Relaxed structures from a DFT study of these cases:
- an inhibitor layer of hexanethiol (bound by HexSH → C6H13S* + ½ H2) on bare Cu(111)
- a full inhibitor layer of hexanethiol (bound by HexSH → C6H13S* + ½ H2) on bare Cu(111)

They can include metastable forms and reference structures, such as a clean host or a free molecule. Learned potentials proposed many of the starting structures, and made any amorphous part.

A slab (C48Cu108H104S8), relaxed in r2SCAN+rVV10 with the first 54 atoms held:
268
Lattice="13.0813 0 0 -6.5407 11.3288 0 0 0 30" pbc="T T F"
Cu 2.907 0 6
Cu 7.267 0 6
Cu 11.628 0 6
Cu 0.727 1.259 6
Cu 5.087 1.259 6
Cu 9.448 1.259 6
Cu -1.454 2.518 6
Cu 2.907 2.518 6
Cu 7.267 2.518 6
Cu 0.727 3.776 6
Cu 5.087 3.776 6
Cu 9.448 3.776 6
Cu -1.454 5.035 6
Cu 2.907 5.035 6
Cu 7.267 5.035 6
Cu -3.634 6.294 6
Cu 0.727 6.294 6
Cu 5.087 6.294 6
Cu -1.454 7.553 6
Cu 2.907 7.553 6
Cu 7.267 7.553 6
Cu -3.634 8.811 6
Cu 0.727 8.811 6
Cu 5.087 8.811 6
Cu -5.814 10.07 6
Cu -1.453 10.07 6
Cu 2.907 10.07 6
Cu 1.454 0 8.056
Cu 5.814 0 8.056
Cu 10.174 0 8.056
Cu -0.727 1.259 8.056
Cu 3.634 1.259 8.056
Cu 7.994 1.259 8.056
Cu 1.454 2.518 8.056
Cu 5.814 2.518 8.056
Cu 10.174 2.518 8.056
Cu -0.727 3.776 8.056
Cu 3.634 3.776 8.056
Cu 7.994 3.776 8.056
Cu -2.907 5.035 8.056
Cu 1.454 5.035 8.056
Cu 5.814 5.035 8.056
Cu -0.727 6.294 8.056
Cu 3.634 6.294 8.056
Cu 7.994 6.294 8.056
Cu -2.907 7.553 8.056
Cu 1.454 7.553 8.056
Cu 5.814 7.553 8.056
Cu -5.087 8.811 8.056
Cu -0.727 8.811 8.056
Cu 3.634 8.811 8.056
Cu -2.907 10.07 8.056
Cu 1.454 10.07 8.056
Cu 5.814 10.07 8.056
Cu 6.522 1.231 10.106
Cu 10.878 1.244 10.115
Cu 2.165 1.25 10.093
Cu -0.003 2.517 10.093
Cu 4.363 2.513 10.097
Cu 8.735 2.506 10.103
Cu 2.178 3.76 10.137
Cu 6.535 3.766 10.109
Cu 10.903 3.762 10.135
Cu -0.014 5.03 10.1
Cu 4.344 5.015 10.101
Cu 8.705 5.02 10.097
Cu -2.182 6.291 10.092
Cu 2.176 6.28 10.075
Cu 6.548 6.287 10.099
Cu -0.003 7.54 10.138
Cu 4.372 7.511 10.095
Cu 8.718 7.536 10.136
Cu -2.195 8.805 10.093
Cu 2.156 8.8 10.094
Cu 6.535 8.798 10.077
Cu -4.368 10.067 10.099
Cu 0.006 10.071 10.113
Cu 4.363 10.073 10.093
Cu -2.186 11.31 10.134
Cu 2.173 11.32 10.106
Cu 6.536 11.314 10.137
Cu 0.757 1.284 12.134
Cu 2.904 2.523 12.143
Cu 7.254 2.522 12.087
Cu 11.601 2.501 12.146
Cu 0.669 3.751 12.145
Cu -1.411 5.065 12.142
Cu 9.433 6.292 12.142
Cu -1.505 7.53 12.132
Cu 2.932 7.565 12.096
Cu -3.6 8.841 12.142
Cu 5.048 8.787 12.095
Cu 2.918 10.034 12.104
Cu -1.441 10.078 12.145
Cu -3.699 11.299 12.139
Cu 7.255 0.008 12.199
Cu 5.137 1.288 12.156
Cu 9.431 1.265 12.2
Cu 9.382 3.736 12.152
Cu 5.048 3.765 12.161
Cu 2.943 5.079 12.151
Cu 7.283 5.055 12.163
Cu 0.754 6.312 12.151
Cu 5.08 6.292 12.155
Cu 7.197 7.535 12.152
Cu 0.813 8.83 12.183
Cu 7.225 10.047 12.153
Cu 5.013 11.254 12.181
S 3.657 1.183 13.892
S 12.395 1.183 13.891
S 1.482 4.962 13.909
S 10.204 4.967 13.89
S -0.706 8.734 13.891
S 8.029 8.733 13.912
S 5.872 4.917 13.978
S 8.377 0.575 14.085
H 6.572 1.917 15.012
H 8.106 2.804 15.017
H 4.101 6.204 15.021
H 5.643 7.091 15.027
C 7.643 1.834 15.227
H 1.998 2.285 15.242
H 10.696 2.257 15.209
C 5.174 6.12 15.212
H -2.997 6.948 15.248
H -0.792 10.735 15.215
C 3.079 2.165 15.349
C 11.776 2.15 15.341
H -0.848 3.141 15.272
H 3.546 3.15 15.267
H 8.557 6.047 15.266
H -0.166 6.078 15.263
H 1.375 6.945 15.277
C -1.237 9.746 15.345
H -2.324 9.843 15.276
H 6.341 9.794 15.271
H -5.231 10.714 15.266
C -3.438 5.953 15.35
C 0.915 5.958 15.363
C 7.427 9.711 15.363
H 3.017 0.449 16.638
H 11.644 0.454 16.644
C 12.13 1.437 16.631
C 3.46 1.452 16.631
H 9.644 4.248 16.648
H -1.929 5.137 16.641
C 1.303 5.25 16.647
C -3.019 5.261 16.632
C 5.473 5.592 16.603
H 0.299 9.016 16.649
C 7.848 9.026 16.648
C -0.795 9.081 16.634
H 0.129 1.245 16.655
H 4.546 1.303 16.651
C 7.902 1.379 16.654
H 0.847 4.253 16.663
H 5.041 4.588 16.702
H 2.387 5.085 16.657
H 6.557 5.458 16.707
H -1.164 8.048 16.655
H 7.455 8.002 16.659
H -4.141 8.929 16.665
H 7.468 0.381 16.794
H 8.982 1.253 16.797
H 6.274 2.446 17.598
H 7.79 3.322 17.599
C 7.357 2.321 17.724
C 4.963 6.472 17.739
H 3.877 6.601 17.658
H 5.397 7.477 17.66
C 3.024 2.213 17.878
C 11.731 2.228 17.873
H 1.936 2.358 17.86
H 10.654 2.431 17.852
H -0.862 3.211 17.853
H 3.46 3.221 17.863
C -3.46 6.019 17.879
C 0.89 6.023 17.895
H 8.532 6.149 17.862
H -0.195 6.189 17.88
H -3.038 7.032 17.862
H 1.345 7.021 17.877
C -1.286 9.818 17.876
C 7.381 9.769 17.895
H -2.382 9.883 17.854
H 6.289 9.87 17.877
H -5.306 10.793 17.88
H -0.927 10.854 17.858
C 7.653 1.807 19.129
H 4.888 4.851 19.146
H 6.402 5.723 19.147
C 5.313 5.863 19.091
H 2.997 0.5 19.182
H 11.589 0.535 19.194
H 7.223 0.803 19.242
H 0.084 1.295 19.177
H 4.512 1.373 19.184
C 3.423 1.511 19.169
C 12.089 1.511 19.168
H 8.738 1.678 19.242
H 0.834 4.304 19.188
H 9.598 4.309 19.183
H -1.967 5.179 19.184
H 2.362 5.153 19.201
C -3.055 5.32 19.169
C 1.276 5.309 19.183
H -1.193 8.109 19.179
H 7.404 8.06 19.202
H -4.181 8.964 19.188
H 0.251 9.098 19.199
C 7.809 9.08 19.183
C -0.845 9.15 19.172
H 6.051 2.832 20.137
H 7.565 3.706 20.138
C 7.135 2.703 20.246
C 4.851 6.664 20.298
H 3.764 6.797 20.253
H 5.282 7.671 20.255
C 2.988 2.264 20.419
C 11.723 2.301 20.418
H 1.901 2.4 20.395
H 10.646 2.502 20.415
H -0.875 3.284 20.376
H 3.412 3.275 20.393
C -3.489 6.073 20.419
C 0.847 6.055 20.439
H -0.238 6.21 20.412
H 8.506 6.215 20.392
H -3.06 7.082 20.396
H 1.288 7.059 20.429
C 7.374 9.823 20.439
H -2.443 9.931 20.376
C -1.35 9.859 20.421
H 6.284 9.941 20.429
H -5.302 10.842 20.412
H -0.988 10.893 20.419
C 7.451 2.152 21.63
C 5.237 5.992 21.61
C 3.393 1.574 21.714
C 12.108 1.596 21.711
H 4.798 4.992 21.68
C 1.231 5.338 21.726
C -3.097 5.376 21.714
H 6.322 5.872 21.683
C 7.806 9.134 21.726
C -0.934 9.173 21.715
H 2.967 0.569 21.777
H 11.613 0.625 21.791
H 7.006 1.163 21.769
H 0.104 1.418 21.758
H 4.48 1.472 21.781
H 8.531 2.044 21.771
H 0.779 4.344 21.774
H 9.528 4.385 21.78
H -2.013 5.241 21.779
H 2.314 5.208 21.794
H 7.38 8.13 21.794
H -1.318 8.15 21.76
H -4.188 9.032 21.773
H 0.154 9.117 21.797
H 7.074 2.803 22.421
H 4.904 6.566 22.477
H 3.056 2.136 22.588
H -1.252 2.187 22.587
H -3.415 5.949 22.588
H 0.906 5.896 22.607
H -5.597 9.693 22.607
H -1.309 9.708 22.59
